Relaxed crystal structures

Sr2SiO4 (P21/c), relaxed in r2SCAN0:
{"group": "P2_1/c", "cell": {"a": 5.646, "b": 7.053, "c": 10.954, "beta": 117.78}, "sites": [["Sr", "4e", 0.0289, 0.0005, 0.3024], ["Sr", "4e", 0.3132, 0.1577, 0.0765], ["Si", "4e", 0.3392, 0.7213, 0.081], ["O", "4e", 0.1556, 0.6773, 0.6411], ["O", "4e", 0.2425, 0.6818, 0.4293], ["O", "4e", 0.2905, 0.0037, 0.5698], ["O", "4e", 0.3469, 0.2307, 0.8229]]}

Sr16SbSi7O32 (P1), relaxed in r2SCAN0:
{"group": "P1", "cell": {"a": 9.136, "b": 10.972, "c": 9.122, "alpha": 73.06, "beta": 102.15, "gamma": 73.05}, "sites": [["Sr", "1a", 0.5142, 0.6976, 0.5147], ["Sr", "1a", 0.9942, 0.3003, 0.9923], ["Sr", "1a", 0.259, 0.7978, 0.749], ["Sr", "1a", 0.2723, 0.1942, 0.7679], ["Sr", "1a", 0.0918, 0.925, 0.2297], ["Sr", "1a", 0.4206, 0.0866, 0.2586], ["Sr", "1a", 0.0379, 0.5521, 0.6866], ["Sr", "1a", 0.5014, 0.4187, 0.8339], ["Sr", "1a", 0.0314, 0.6916, 0.0284], ["Sr", "1a", 0.4982, 0.2992, 0.4944], ["Sr", "1a", 0.7422, 0.7988, 0.2303], ["Sr", "1a", 0.7711, 0.2038, 0.2652], ["Sr", "1a", 0.5799, 0.9325, 0.7375], ["Sr", "1a", 0.9361, 0.0697, 0.7728], ["Sr", "1a", 0.5246, 0.5727, 0.1804], ["Sr", "1a", 0.9988, 0.4208, 0.3331], ["Sb", "1a", 0.8314, 0.8927, 0.5368], ["Si", "1a", 0.6984, 0.0804, 0.9744], ["Si", "1a", 0.2289, 0.5784, 0.4487], ["Si", "1a", 0.2947, 0.4155, 0.0673], ["Si", "1a", 0.3221, 0.9151, 0.0365], ["Si", "1a", 0.1961, 0.0806, 0.4726], ["Si", "1a", 0.7325, 0.5813, 0.9442], ["Si", "1a", 0.7898, 0.421, 0.5632], ["O", "1a", 0.2576, 0.3494, 0.9311], ["O", "1a", 0.2707, 0.6347, 0.5934], ["O", "1a", 0.8363, 0.1453, 0.0075], ["O", "1a", 0.6224, 0.8784, 0.4848], ["O", "1a", 0.2981, 0.5649, 0.9703], ["O", "1a", 0.2279, 0.4261, 0.5426], ["O", "1a", 0.2833, 0.9293, 0.469], ["O", "1a", 0.2227, 0.0667, 0.036], ["O", "1a", 0.6523, 0.4287, 0.6489], ["O", "1a", 0.873, 0.569, 0.8615], ["O", "1a", 0.6096, 0.0692, 0.1096], ["O", "1a", 0.9042, 0.9544, 0.3614], ["O", "1a", 0.5643, 0.1734, 0.7955], ["O", "1a", 0.98, 0.8305, 0.7497], ["O", "1a", 0.4716, 0.3221, 0.2021], ["O", "1a", 0.0508, 0.6741, 0.3173], ["O", "1a", 0.7525, 0.362, 0.4203], ["O", "1a", 0.7724, 0.6368, 0.09], ["O", "1a", 0.3392, 0.1394, 0.5134], ["O", "1a", 0.1844, 0.8519, 1.0022], ["O", "1a", 0.7889, 0.5736, 0.4705], ["O", "1a", 0.7285, 0.43, 0.0359], ["O", "1a", 0.7954, 0.9286, 0.9752], ["O", "1a", 0.7256, 0.0718, 0.541], ["O", "1a", 0.1562, 0.4281, 0.1519], ["O", "1a", 0.365, 0.5674, 0.3609], ["O", "1a", 0.1133, 0.0702, 0.6126], ["O", "1a", 0.4047, 0.93, 0.8966], ["O", "1a", 0.0657, 0.1814, 0.2943], ["O", "1a", 0.4562, 0.818, 0.212], ["O", "1a", 0.9693, 0.3283, 0.6961], ["O", "1a", 0.5562, 0.6786, 0.8108]]}

Sr16WSi7O32 (P1), relaxed in r2SCAN0:
{"group": "P1", "cell": {"a": 9.163, "b": 11.166, "c": 8.991, "alpha": 73.24, "beta": 103.13, "gamma": 72.76}, "sites": [["Sr", "1a", 0.5142, 0.6976, 0.5147], ["Sr", "1a", 0.9816, 0.3039, 0.9838], ["Sr", "1a", 0.2328, 0.8062, 0.7218], ["Sr", "1a", 0.2633, 0.1993, 0.7646], ["Sr", "1a", 0.0826, 0.927, 0.235], ["Sr", "1a", 0.4263, 0.0825, 0.2661], ["Sr", "1a", 0.0143, 0.5525, 0.6671], ["Sr", "1a", 0.4758, 0.4316, 0.8164], ["Sr", "1a", 0.017, 0.6996, 0.0064], ["Sr", "1a", 0.4755, 0.3098, 0.4774], ["Sr", "1a", 0.7195, 0.8, 0.2135], ["Sr", "1a", 0.7576, 0.2093, 0.2522], ["Sr", "1a", 0.5576, 0.9359, 0.7289], ["Sr", "1a", 0.9175, 0.0923, 0.7514], ["Sr", "1a", 0.5094, 0.5765, 0.1652], ["Sr", "1a", 0.9834, 0.4251, 0.3188], ["W", "1a", 0.8227, 0.9114, 0.5343], ["Si", "1a", 0.6943, 0.0802, 0.9693], ["Si", "1a", 0.2125, 0.59, 0.4274], ["Si", "1a", 0.2775, 0.4207, 0.0536], ["Si", "1a", 0.3026, 0.9216, 0.0273], ["Si", "1a", 0.187, 0.0931, 0.4676], ["Si", "1a", 0.7148, 0.5818, 0.9319], ["Si", "1a", 0.7708, 0.4223, 0.5495], ["O", "1a", 0.2373, 0.3562, 0.9151], ["O", "1a", 0.2694, 0.6482, 0.567], ["O", "1a", 0.8373, 0.1381, 0.0063], ["O", "1a", 0.6469, 0.8586, 0.5108], ["O", "1a", 0.286, 0.5657, 0.9574], ["O", "1a", 0.2106, 0.442, 0.5292], ["O", "1a", 0.2848, 0.9445, 0.4664], ["O", "1a", 0.2078, 0.0711, 0.0286], ["O", "1a", 0.6349, 0.4325, 0.6363], ["O", "1a", 0.8431, 0.5623, 0.8375], ["O", "1a", 0.6254, 0.0584, 0.1214], ["O", "1a", 0.9526, 0.9665, 0.4305], ["O", "1a", 0.5515, 0.1823, 0.7939], ["O", "1a", 0.98, 0.7609, 0.7022], ["O", "1a", 0.4555, 0.3228, 0.1888], ["O", "1a", 0.0302, 0.6914, 0.2997], ["O", "1a", 0.7347, 0.3576, 0.4119], ["O", "1a", 0.7672, 0.6392, 0.0746], ["O", "1a", 0.3276, 0.154, 0.5039], ["O", "1a", 0.16, 0.8677, 0.9699], ["O", "1a", 0.766, 0.5719, 0.4468], ["O", "1a", 0.7116, 0.4342, 0.0316], ["O", "1a", 0.7812, 0.9339, 0.957], ["O", "1a", 0.6775, 0.0894, 0.4871], ["O", "1a", 0.1374, 0.4387, 0.1354], ["O", "1a", 0.3395, 0.571, 0.3303], ["O", "1a", 0.1157, 0.0826, 0.6166], ["O", "1a", 0.4059, 0.9317, 0.9056], ["O", "1a", 0.0504, 0.1922, 0.2879], ["O", "1a", 0.4283, 0.8218, 0.2121], ["O", "1a", 0.9527, 0.3311, 0.6847], ["O", "1a", 0.5319, 0.6808, 0.8065]]}

Sr16WSi7O32 (P1), relaxed in r2SCAN0:
{"group": "P1", "cell": {"a": 9.151, "b": 11.029, "c": 9.069, "alpha": 72.89, "beta": 102.54, "gamma": 72.89}, "sites": [["Sr", "1a", 0.5142, 0.6976, 0.5147], ["Sr", "1a", 0.9881, 0.3003, 0.9891], ["Sr", "1a", 0.246, 0.8022, 0.7383], ["Sr", "1a", 0.2642, 0.1964, 0.7673], ["Sr", "1a", 0.0964, 0.9215, 0.2289], ["Sr", "1a", 0.4196, 0.0884, 0.2626], ["Sr", "1a", 0.0235, 0.5624, 0.6807], ["Sr", "1a", 0.4866, 0.4237, 0.8278], ["Sr", "1a", 0.0217, 0.6941, 0.022], ["Sr", "1a", 0.4887, 0.3013, 0.4955], ["Sr", "1a", 0.7316, 0.7922, 0.2294], ["Sr", "1a", 0.7686, 0.2065, 0.2636], ["Sr", "1a", 0.5732, 0.9319, 0.7304], ["Sr", "1a", 0.9238, 0.0706, 0.7661], ["Sr", "1a", 0.5173, 0.5703, 0.1779], ["Sr", "1a", 0.9953, 0.4209, 0.334], ["W", "1a", 0.8247, 0.9057, 0.5183], ["Si", "1a", 0.6994, 0.0767, 0.9828], ["Si", "1a", 0.2213, 0.5826, 0.4439], ["Si", "1a", 0.2864, 0.4176, 0.0652], ["Si", "1a", 0.3158, 0.9154, 0.0317], ["Si", "1a", 0.1901, 0.0854, 0.4715], ["Si", "1a", 0.7239, 0.5792, 0.9419], ["Si", "1a", 0.7831, 0.4182, 0.5627], ["O", "1a", 0.2484, 0.35, 0.9308], ["O", "1a", 0.2654, 0.6427, 0.5845], ["O", "1a", 0.8431, 0.1354, 0.0134], ["O", "1a", 0.6306, 0.8747, 0.4762], ["O", "1a", 0.2869, 0.567, 0.964], ["O", "1a", 0.2214, 0.4318, 0.5445], ["O", "1a", 0.2872, 0.9365, 0.468], ["O", "1a", 0.2231, 0.0647, 0.0388], ["O", "1a", 0.6465, 0.4277, 0.6492], ["O", "1a", 0.8619, 0.5669, 0.857], ["O", "1a", 0.6327, 0.0559, 0.1366], ["O", "1a", 0.9431, 0.9517, 0.3967], ["O", "1a", 0.5546, 0.1792, 0.8109], ["O", "1a", 0.9647, 0.822, 0.7327], ["O", "1a", 0.466, 0.3244, 0.1995], ["O", "1a", 0.0422, 0.6782, 0.3106], ["O", "1a", 0.7453, 0.357, 0.4219], ["O", "1a", 0.7679, 0.6321, 0.0895], ["O", "1a", 0.3282, 0.148, 0.5143], ["O", "1a", 0.1723, 0.8594, 0.9878], ["O", "1a", 0.7805, 0.57, 0.4656], ["O", "1a", 0.7193, 0.4284, 0.0333], ["O", "1a", 0.7861, 0.9286, 0.9706], ["O", "1a", 0.6969, 0.0719, 0.5458], ["O", "1a", 0.1503, 0.4316, 0.1519], ["O", "1a", 0.3564, 0.5682, 0.3555], ["O", "1a", 0.1069, 0.0716, 0.6117], ["O", "1a", 0.4029, 0.9314, 0.8959], ["O", "1a", 0.0585, 0.187, 0.2918], ["O", "1a", 0.4457, 0.8111, 0.2099], ["O", "1a", 0.9636, 0.3259, 0.6959], ["O", "1a", 0.546, 0.679, 0.8089]]}

Sr16MoSi7O32 (P1), relaxed in r2SCAN0:
{"group": "P1", "cell": {"a": 9.022, "b": 11.046, "c": 9.133, "alpha": 72.95, "beta": 102.57, "gamma": 73.26}, "sites": [["Sr", "1a", 0.5142, 0.6976, 0.5147], ["Sr", "1a", 0.9792, 0.3002, 0.9872], ["Sr", "1a", 0.2474, 0.7877, 0.7527], ["Sr", "1a", 0.2703, 0.199, 0.7833], ["Sr", "1a", 0.0775, 0.9234, 0.2251], ["Sr", "1a", 0.4203, 0.0673, 0.2678], ["Sr", "1a", 0.0114, 0.5666, 0.6765], ["Sr", "1a", 0.481, 0.4243, 0.8233], ["Sr", "1a", 0.0127, 0.6907, 0.0198], ["Sr", "1a", 0.4729, 0.3046, 0.4849], ["Sr", "1a", 0.7327, 0.8011, 0.2338], ["Sr", "1a", 0.7512, 0.2046, 0.2502], ["Sr", "1a", 0.5544, 0.9326, 0.7182], ["Sr", "1a", 0.9111, 0.0849, 0.7672], ["Sr", "1a", 0.5208, 0.5737, 0.1832], ["Sr", "1a", 0.9967, 0.4114, 0.3414], ["Mo", "1a", 0.8353, 0.9244, 0.5342], ["Si", "1a", 0.6782, 0.0803, 0.9617], ["Si", "1a", 0.2183, 0.5834, 0.4443], ["Si", "1a", 0.282, 0.4128, 0.0687], ["Si", "1a", 0.2987, 0.9191, 0.0248], ["Si", "1a", 0.1598, 0.0732, 0.4674], ["Si", "1a", 0.7194, 0.5772, 0.9447], ["Si", "1a", 0.7773, 0.4147, 0.5582], ["O", "1a", 0.2326, 0.361, 0.9217], ["O", "1a", 0.2616, 0.6428, 0.585], ["O", "1a", 0.8195, 0.1417, 0.0047], ["O", "1a", 0.6539, 0.8605, 0.4869], ["O", "1a", 0.298, 0.5585, 0.9822], ["O", "1a", 0.2183, 0.4331, 0.544], ["O", "1a", 0.2863, 0.9326, 0.468], ["O", "1a", 0.2043, 0.0681, 0.0309], ["O", "1a", 0.6431, 0.4258, 0.6486], ["O", "1a", 0.8608, 0.5573, 0.8634], ["O", "1a", 0.5763, 0.0712, 0.0858], ["O", "1a", 0.8727, 0.9417, 0.3403], ["O", "1a", 0.5496, 0.18, 0.7813], ["O", "1a", 0.977, 0.7795, 0.7273], ["O", "1a", 0.4561, 0.3056, 0.2037], ["O", "1a", 0.0388, 0.6772, 0.3106], ["O", "1a", 0.7355, 0.3556, 0.4169], ["O", "1a", 0.762, 0.6325, 0.0896], ["O", "1a", 0.2723, 0.1507, 0.5318], ["O", "1a", 0.1543, 0.8601, 0.9884], ["O", "1a", 0.7776, 0.5655, 0.4634], ["O", "1a", 0.7084, 0.429, 0.0343], ["O", "1a", 0.7744, 0.931, 0.9584], ["O", "1a", 0.6826, 0.0785, 0.545], ["O", "1a", 0.1442, 0.4281, 0.1556], ["O", "1a", 0.3567, 0.5692, 0.3582], ["O", "1a", 0.0439, 0.0324, 0.5734], ["O", "1a", 0.3716, 0.9371, 0.8778], ["O", "1a", 0.0438, 0.1725, 0.2824], ["O", "1a", 0.4366, 0.822, 0.2008], ["O", "1a", 0.9596, 0.3162, 0.6889], ["O", "1a", 0.5438, 0.6783, 0.8072]]}

Sr16ZrSi7O32 (P1), no spin, relaxed in r2SCAN0:
{"group": "P1", "cell": {"a": 9.056, "b": 11.056, "c": 9.166, "alpha": 72.91, "beta": 102.4, "gamma": 73.27}, "sites": [["Sr", "1a", 0.5142, 0.6976, 0.5147], ["Sr", "1a", 0.9826, 0.3012, 0.9911], ["Sr", "1a", 0.253, 0.7854, 0.7542], ["Sr", "1a", 0.2714, 0.1985, 0.7814], ["Sr", "1a", 0.0798, 0.9204, 0.227], ["Sr", "1a", 0.4136, 0.0691, 0.2612], ["Sr", "1a", 0.0236, 0.558, 0.684], ["Sr", "1a", 0.4889, 0.4214, 0.826], ["Sr", "1a", 0.0194, 0.6883, 0.0202], ["Sr", "1a", 0.4825, 0.3028, 0.4906], ["Sr", "1a", 0.7358, 0.8024, 0.2302], ["Sr", "1a", 0.7557, 0.2072, 0.2515], ["Sr", "1a", 0.5568, 0.9369, 0.7243], ["Sr", "1a", 0.9218, 0.0869, 0.7763], ["Sr", "1a", 0.524, 0.5749, 0.1839], ["Sr", "1a", 0.9997, 0.4142, 0.3399], ["Zr", "1a", 0.8324, 0.9192, 0.537], ["Si", "1a", 0.6799, 0.0824, 0.9648], ["Si", "1a", 0.2228, 0.5813, 0.4458], ["Si", "1a", 0.2899, 0.4086, 0.0735], ["Si", "1a", 0.3018, 0.9173, 0.026], ["Si", "1a", 0.1661, 0.0725, 0.4698], ["Si", "1a", 0.723, 0.5788, 0.9445], ["Si", "1a", 0.7817, 0.4179, 0.558], ["O", "1a", 0.2413, 0.3545, 0.9288], ["O", "1a", 0.2676, 0.6386, 0.5877], ["O", "1a", 0.8169, 0.1481, 0.0045], ["O", "1a", 0.6462, 0.8646, 0.4846], ["O", "1a", 0.3097, 0.5521, 0.9863], ["O", "1a", 0.2219, 0.4309, 0.5438], ["O", "1a", 0.2841, 0.9316, 0.464], ["O", "1a", 0.2022, 0.0671, 0.0279], ["O", "1a", 0.6468, 0.4254, 0.6471], ["O", "1a", 0.8656, 0.556, 0.8656], ["O", "1a", 0.5791, 0.069, 0.0892], ["O", "1a", 0.8755, 0.9466, 0.337], ["O", "1a", 0.5486, 0.1814, 0.7865], ["O", "1a", 0.9891, 0.7699, 0.732], ["O", "1a", 0.4608, 0.3003, 0.2112], ["O", "1a", 0.0439, 0.6755, 0.313], ["O", "1a", 0.742, 0.3615, 0.4142], ["O", "1a", 0.7654, 0.6347, 0.0884], ["O", "1a", 0.2867, 0.1442, 0.5338], ["O", "1a", 0.1616, 0.855, 0.9912], ["O", "1a", 0.782, 0.5693, 0.4672], ["O", "1a", 0.7109, 0.4312, 0.0348], ["O", "1a", 0.7793, 0.9338, 0.9615], ["O", "1a", 0.7042, 0.082, 0.5647], ["O", "1a", 0.1485, 0.4281, 0.155], ["O", "1a", 0.3605, 0.5684, 0.3592], ["O", "1a", 0.0546, 0.0342, 0.5809], ["O", "1a", 0.3761, 0.9361, 0.8807], ["O", "1a", 0.0487, 0.1758, 0.2869], ["O", "1a", 0.4394, 0.8235, 0.2013], ["O", "1a", 0.9629, 0.32, 0.6896], ["O", "1a", 0.5492, 0.6806, 0.8068]]}

Sr16MoSi7O32 (P1), relaxed in PBEsol:
{"group": "P1", "cell": {"a": 9.148, "b": 11.107, "c": 8.995, "alpha": 73.36, "beta": 103.05, "gamma": 72.94}, "sites": [["Sr", "1a", 0.5142, 0.6976, 0.5147], ["Sr", "1a", 0.9857, 0.3038, 0.9868], ["Sr", "1a", 0.2367, 0.806, 0.7266], ["Sr", "1a", 0.2646, 0.1986, 0.7661], ["Sr", "1a", 0.0839, 0.929, 0.2314], ["Sr", "1a", 0.4301, 0.0815, 0.2697], ["Sr", "1a", 0.0199, 0.5532, 0.6715], ["Sr", "1a", 0.48, 0.4306, 0.8219], ["Sr", "1a", 0.0184, 0.6992, 0.0092], ["Sr", "1a", 0.4789, 0.3097, 0.4822], ["Sr", "1a", 0.727, 0.7995, 0.2235], ["Sr", "1a", 0.7613, 0.2081, 0.2566], ["Sr", "1a", 0.5638, 0.9342, 0.7313], ["Sr", "1a", 0.9166, 0.0901, 0.752], ["Sr", "1a", 0.5155, 0.576, 0.1704], ["Sr", "1a", 0.9852, 0.425, 0.3221], ["Mo", "1a", 0.8265, 0.9115, 0.5363], ["Si", "1a", 0.6965, 0.0802, 0.9728], ["Si", "1a", 0.2165, 0.5891, 0.4322], ["Si", "1a", 0.2816, 0.4206, 0.0587], ["Si", "1a", 0.3063, 0.9212, 0.0284], ["Si", "1a", 0.1898, 0.091, 0.4696], ["Si", "1a", 0.7191, 0.582, 0.9357], ["Si", "1a", 0.7751, 0.4223, 0.5545], ["O", "1a", 0.2402, 0.3567, 0.9168], ["O", "1a", 0.2728, 0.6441, 0.5784], ["O", "1a", 0.8423, 0.1385, 0.0092], ["O", "1a", 0.6484, 0.8601, 0.5046], ["O", "1a", 0.2918, 0.5676, 0.9631], ["O", "1a", 0.2107, 0.4392, 0.53], ["O", "1a", 0.2867, 0.9404, 0.4664], ["O", "1a", 0.2149, 0.0715, 0.0358], ["O", "1a", 0.6372, 0.4325, 0.6419], ["O", "1a", 0.8531, 0.5624, 0.8447], ["O", "1a", 0.6292, 0.0576, 0.1284], ["O", "1a", 0.9527, 0.9652, 0.4255], ["O", "1a", 0.5515, 0.1841, 0.797], ["O", "1a", 0.9828, 0.7631, 0.7087], ["O", "1a", 0.4607, 0.3199, 0.1954], ["O", "1a", 0.0348, 0.694, 0.3009], ["O", "1a", 0.7374, 0.3587, 0.413], ["O", "1a", 0.7698, 0.6388, 0.0826], ["O", "1a", 0.3348, 0.1502, 0.5087], ["O", "1a", 0.1584, 0.869, 0.9724], ["O", "1a", 0.7721, 0.5739, 0.453], ["O", "1a", 0.7137, 0.4324, 0.034], ["O", "1a", 0.7834, 0.9321, 0.9589], ["O", "1a", 0.6862, 0.0896, 0.5002], ["O", "1a", 0.14, 0.439, 0.1416], ["O", "1a", 0.3494, 0.5704, 0.3387], ["O", "1a", 0.1146, 0.0816, 0.6181], ["O", "1a", 0.4041, 0.9338, 0.8992], ["O", "1a", 0.0526, 0.1926, 0.2886], ["O", "1a", 0.4367, 0.8174, 0.212], ["O", "1a", 0.9582, 0.3289, 0.6906], ["O", "1a", 0.5363, 0.6834, 0.8059]]}

Sr16SnSi7O32 (P1), relaxed in r2SCAN0:
{"group": "P1", "cell": {"a": 9.112, "b": 11, "c": 9.116, "alpha": 73.16, "beta": 102.43, "gamma": 73.21}, "sites": [["Sr", "1a", 0.5142, 0.6976, 0.5147], ["Sr", "1a", 0.9903, 0.3023, 0.9938], ["Sr", "1a", 0.2535, 0.7941, 0.7464], ["Sr", "1a", 0.2696, 0.1965, 0.7693], ["Sr", "1a", 0.0876, 0.9206, 0.2303], ["Sr", "1a", 0.4163, 0.0772, 0.2601], ["Sr", "1a", 0.0335, 0.5574, 0.6888], ["Sr", "1a", 0.4954, 0.4204, 0.8307], ["Sr", "1a", 0.0258, 0.6902, 0.0223], ["Sr", "1a", 0.4908, 0.3011, 0.494], ["Sr", "1a", 0.7393, 0.802, 0.2329], ["Sr", "1a", 0.7676, 0.204, 0.2622], ["Sr", "1a", 0.5722, 0.9316, 0.7351], ["Sr", "1a", 0.9332, 0.0851, 0.7793], ["Sr", "1a", 0.5232, 0.5736, 0.1806], ["Sr", "1a", 0.9948, 0.4235, 0.3325], ["Sn", "1a", 0.8251, 0.9145, 0.5382], ["Si", "1a", 0.6907, 0.0819, 0.9725], ["Si", "1a", 0.2257, 0.5791, 0.4463], ["Si", "1a", 0.2939, 0.411, 0.071], ["Si", "1a", 0.3119, 0.9162, 0.0299], ["Si", "1a", 0.1879, 0.0788, 0.4724], ["Si", "1a", 0.7268, 0.5801, 0.9449], ["Si", "1a", 0.7865, 0.4218, 0.5611], ["O", "1a", 0.2511, 0.3493, 0.9312], ["O", "1a", 0.2699, 0.6365, 0.5894], ["O", "1a", 0.8286, 0.147, 0.0096], ["O", "1a", 0.6359, 0.8693, 0.4847], ["O", "1a", 0.3042, 0.5578, 0.9768], ["O", "1a", 0.2245, 0.428, 0.5427], ["O", "1a", 0.2827, 0.9306, 0.4653], ["O", "1a", 0.2109, 0.0672, 0.0292], ["O", "1a", 0.649, 0.4286, 0.6466], ["O", "1a", 0.8683, 0.561, 0.8649], ["O", "1a", 0.6012, 0.0667, 0.1069], ["O", "1a", 0.8969, 0.9433, 0.356], ["O", "1a", 0.5551, 0.1793, 0.7957], ["O", "1a", 0.9886, 0.7793, 0.7327], ["O", "1a", 0.4684, 0.3112, 0.2078], ["O", "1a", 0.0469, 0.6734, 0.314], ["O", "1a", 0.7491, 0.3658, 0.4153], ["O", "1a", 0.7676, 0.6386, 0.0881], ["O", "1a", 0.3279, 0.1392, 0.5205], ["O", "1a", 0.1725, 0.8541, 0.9912], ["O", "1a", 0.788, 0.5738, 0.4719], ["O", "1a", 0.7198, 0.4308, 0.0386], ["O", "1a", 0.7892, 0.9325, 0.9682], ["O", "1a", 0.7206, 0.0836, 0.5632], ["O", "1a", 0.1531, 0.4285, 0.1528], ["O", "1a", 0.3614, 0.5678, 0.358], ["O", "1a", 0.0972, 0.0601, 0.6063], ["O", "1a", 0.3953, 0.9319, 0.8912], ["O", "1a", 0.06, 0.1809, 0.2931], ["O", "1a", 0.4449, 0.8215, 0.2073], ["O", "1a", 0.9654, 0.3254, 0.6954], ["O", "1a", 0.5515, 0.6785, 0.8092]]}

Sr16RuSi7O32 (P1), relaxed in r2SCAN0:
{"group": "P1", "cell": {"a": 9.001, "b": 11.059, "c": 9.111, "alpha": 72.9, "beta": 102.65, "gamma": 73.04}, "sites": [["Sr", "1a", 0.5142, 0.6976, 0.5147], ["Sr", "1a", 0.9766, 0.3003, 0.9831], ["Sr", "1a", 0.2424, 0.791, 0.7494], ["Sr", "1a", 0.2705, 0.1995, 0.7835], ["Sr", "1a", 0.0763, 0.9253, 0.2243], ["Sr", "1a", 0.4239, 0.0667, 0.2699], ["Sr", "1a", 0.003, 0.5748, 0.6713], ["Sr", "1a", 0.4776, 0.426, 0.8226], ["Sr", "1a", 0.0105, 0.6924, 0.0202], ["Sr", "1a", 0.4664, 0.3065, 0.4797], ["Sr", "1a", 0.73, 0.8011, 0.2334], ["Sr", "1a", 0.7515, 0.2038, 0.2516], ["Sr", "1a", 0.5566, 0.9285, 0.7171], ["Sr", "1a", 0.9063, 0.0838, 0.7613], ["Sr", "1a", 0.5177, 0.5743, 0.1811], ["Sr", "1a", 0.9945, 0.4112, 0.3415], ["Ru", "1a", 0.8334, 0.929, 0.5313], ["Si", "1a", 0.6775, 0.0799, 0.9592], ["Si", "1a", 0.2156, 0.5852, 0.4434], ["Si", "1a", 0.2778, 0.4153, 0.0653], ["Si", "1a", 0.2975, 0.92, 0.0238], ["Si", "1a", 0.1584, 0.0749, 0.4652], ["Si", "1a", 0.7176, 0.5771, 0.9446], ["Si", "1a", 0.775, 0.4136, 0.5581], ["O", "1a", 0.2265, 0.3647, 0.9177], ["O", "1a", 0.2582, 0.6456, 0.5833], ["O", "1a", 0.8198, 0.1394, 0.0052], ["O", "1a", 0.6585, 0.8567, 0.4892], ["O", "1a", 0.2905, 0.5623, 0.9777], ["O", "1a", 0.2164, 0.435, 0.5437], ["O", "1a", 0.2876, 0.9334, 0.4694], ["O", "1a", 0.2046, 0.0687, 0.0311], ["O", "1a", 0.6422, 0.4273, 0.6503], ["O", "1a", 0.8587, 0.5582, 0.8624], ["O", "1a", 0.5728, 0.0728, 0.081], ["O", "1a", 0.8693, 0.9407, 0.3415], ["O", "1a", 0.5515, 0.1792, 0.7763], ["O", "1a", 0.9672, 0.7879, 0.725], ["O", "1a", 0.455, 0.3085, 0.198], ["O", "1a", 0.0352, 0.6797, 0.3091], ["O", "1a", 0.73, 0.3544, 0.4175], ["O", "1a", 0.76, 0.6326, 0.0893], ["O", "1a", 0.2683, 0.1537, 0.5297], ["O", "1a", 0.152, 0.8622, 0.9869], ["O", "1a", 0.776, 0.5636, 0.4612], ["O", "1a", 0.7076, 0.4288, 0.0348], ["O", "1a", 0.774, 0.9298, 0.9576], ["O", "1a", 0.6735, 0.0784, 0.5327], ["O", "1a", 0.1439, 0.429, 0.1573], ["O", "1a", 0.3542, 0.5705, 0.3569], ["O", "1a", 0.0392, 0.0353, 0.5681], ["O", "1a", 0.3707, 0.9372, 0.8766], ["O", "1a", 0.0432, 0.1725, 0.2786], ["O", "1a", 0.4354, 0.8215, 0.2009], ["O", "1a", 0.9584, 0.3132, 0.6875], ["O", "1a", 0.5403, 0.678, 0.807]]}

Sr16GeSi7O32 (P1), relaxed in r2SCAN0:
{"group": "P1", "cell": {"a": 9.065, "b": 10.97, "c": 9.061, "alpha": 73.11, "beta": 102.54, "gamma": 73.08}, "sites": [["Sr", "1a", 0.5142, 0.6976, 0.5147], ["Sr", "1a", 0.9879, 0.3025, 0.9884], ["Sr", "1a", 0.2419, 0.8001, 0.739], ["Sr", "1a", 0.2669, 0.1972, 0.7656], ["Sr", "1a", 0.0825, 0.9229, 0.2333], ["Sr", "1a", 0.4198, 0.0783, 0.262], ["Sr", "1a", 0.0224, 0.5701, 0.6794], ["Sr", "1a", 0.4895, 0.4222, 0.8293], ["Sr", "1a", 0.0188, 0.6951, 0.0181], ["Sr", "1a", 0.4888, 0.3021, 0.4891], ["Sr", "1a", 0.7375, 0.8019, 0.2359], ["Sr", "1a", 0.7671, 0.1997, 0.2649], ["Sr", "1a", 0.5774, 0.9258, 0.7358], ["Sr", "1a", 0.928, 0.0791, 0.7706], ["Sr", "1a", 0.5176, 0.5755, 0.175], ["Sr", "1a", 0.9892, 0.4239, 0.3299], ["Ge", "1a", 0.8141, 0.918, 0.5322], ["Si", "1a", 0.6923, 0.0811, 0.9717], ["Si", "1a", 0.2222, 0.5804, 0.4433], ["Si", "1a", 0.2856, 0.4164, 0.0636], ["Si", "1a", 0.3113, 0.9177, 0.0303], ["Si", "1a", 0.1916, 0.0807, 0.4709], ["Si", "1a", 0.7226, 0.5807, 0.9427], ["Si", "1a", 0.7833, 0.4202, 0.5604], ["O", "1a", 0.2445, 0.3549, 0.9226], ["O", "1a", 0.2642, 0.6396, 0.586], ["O", "1a", 0.8338, 0.1424, 0.0114], ["O", "1a", 0.6537, 0.8632, 0.4857], ["O", "1a", 0.2882, 0.5667, 0.9667], ["O", "1a", 0.2222, 0.4287, 0.5402], ["O", "1a", 0.2868, 0.9299, 0.4685], ["O", "1a", 0.2126, 0.0692, 0.0301], ["O", "1a", 0.646, 0.4298, 0.6474], ["O", "1a", 0.8616, 0.5665, 0.8579], ["O", "1a", 0.6047, 0.0685, 0.1087], ["O", "1a", 0.901, 0.934, 0.3811], ["O", "1a", 0.558, 0.178, 0.7926], ["O", "1a", 0.9587, 0.8078, 0.72], ["O", "1a", 0.4646, 0.3198, 0.1976], ["O", "1a", 0.0421, 0.6753, 0.3105], ["O", "1a", 0.7434, 0.3622, 0.4161], ["O", "1a", 0.7634, 0.6401, 0.0856], ["O", "1a", 0.334, 0.1404, 0.5137], ["O", "1a", 0.17, 0.857, 0.99], ["O", "1a", 0.7844, 0.572, 0.4669], ["O", "1a", 0.7198, 0.4298, 0.0381], ["O", "1a", 0.7893, 0.9302, 0.9696], ["O", "1a", 0.7164, 0.0772, 0.5421], ["O", "1a", 0.1476, 0.4297, 0.1497], ["O", "1a", 0.3587, 0.5693, 0.3551], ["O", "1a", 0.1034, 0.068, 0.6074], ["O", "1a", 0.398, 0.9308, 0.893], ["O", "1a", 0.0601, 0.1787, 0.2905], ["O", "1a", 0.4439, 0.8219, 0.2101], ["O", "1a", 0.9634, 0.3238, 0.6939], ["O", "1a", 0.5438, 0.6778, 0.8085]]}
